Relaxed structures: WSeS on MoTeSe

In the stack, the two sheets are strained by up to about 3% to share a cell.

The stack (Mo12S13Se25Te12W13), relaxed in r2SCAN+rVV10:
75
Lattice="11.7673 0 0 -5.8836 10.1907 0 0 0 24.1263" pbc="T T F"
Te 1.961 0 6.99
Te 7.845 0 6.991
Te -0.981 1.698 6.991
Te 4.903 1.699 6.991
Te 1.961 3.397 6.991
Te 7.845 3.397 6.991
Te -0.98 5.095 6.991
Te 4.903 5.096 6.991
Te -3.922 6.794 6.99
Te 1.961 6.794 6.991
Te -0.981 8.492 6.991
Te 4.903 8.492 6.99
Mo -0.001 0 8.851
Mo 5.883 0.001 8.852
Mo 2.942 1.7 8.852
Mo 8.824 1.698 8.852
Mo -0.001 3.397 8.853
Mo 5.884 3.397 8.852
Mo -2.941 5.095 8.852
Mo 2.942 5.096 8.853
Mo 0 6.794 8.854
Mo 5.885 6.793 8.852
Mo -2.941 8.493 8.852
Mo 2.941 8.492 8.852
Se 1.96 0.003 10.46
Se 4.903 1.701 10.469
Se 10.782 1.697 10.466
Se 1.958 3.398 10.469
Se 7.845 3.396 10.471
Se -0.981 5.096 10.471
Se 4.905 5.093 10.469
Se -3.918 6.794 10.464
Se 1.962 6.792 10.471
Se -0.978 8.496 10.468
Se 4.903 8.488 10.462
Se 1.96 10.19 10.47
S 5.29 0.427 13.903
S 8.458 1.217 13.903
S -0.139 2.001 13.908
S 3.028 2.783 13.904
S 6.192 3.567 13.901
S -2.405 4.351 13.901
S 0.764 5.136 13.902
S 3.927 5.922 13.903
S 7.093 6.702 13.909
S -1.502 7.483 13.905
S 1.667 8.272 13.903
S 4.834 9.058 13.911
S -3.762 9.835 13.912
W 0.31 0.171 15.428
W 3.479 0.954 15.427
W 6.646 1.738 15.424
W 9.815 2.523 15.425
W 1.217 3.306 15.426
W 4.383 4.09 15.425
W 7.551 4.872 15.426
W -1.048 5.656 15.426
W 2.12 6.442 15.426
W 5.287 7.226 15.427
W -3.311 8.008 15.427
W -0.143 8.792 15.425
W 3.024 9.577 15.426
Se 5.288 0.431 17.117
Se 8.456 1.215 17.117
Se -0.142 1.999 17.118
Se 3.026 2.783 17.117
Se 6.194 3.567 17.117
Se -2.405 4.351 17.117
Se 0.763 5.135 17.117
Se 3.931 5.919 17.117
Se 7.099 6.703 17.118
Se -1.5 7.486 17.117
Se 1.668 8.27 17.117
Se 4.836 9.054 17.118
Se -3.763 9.838 17.118
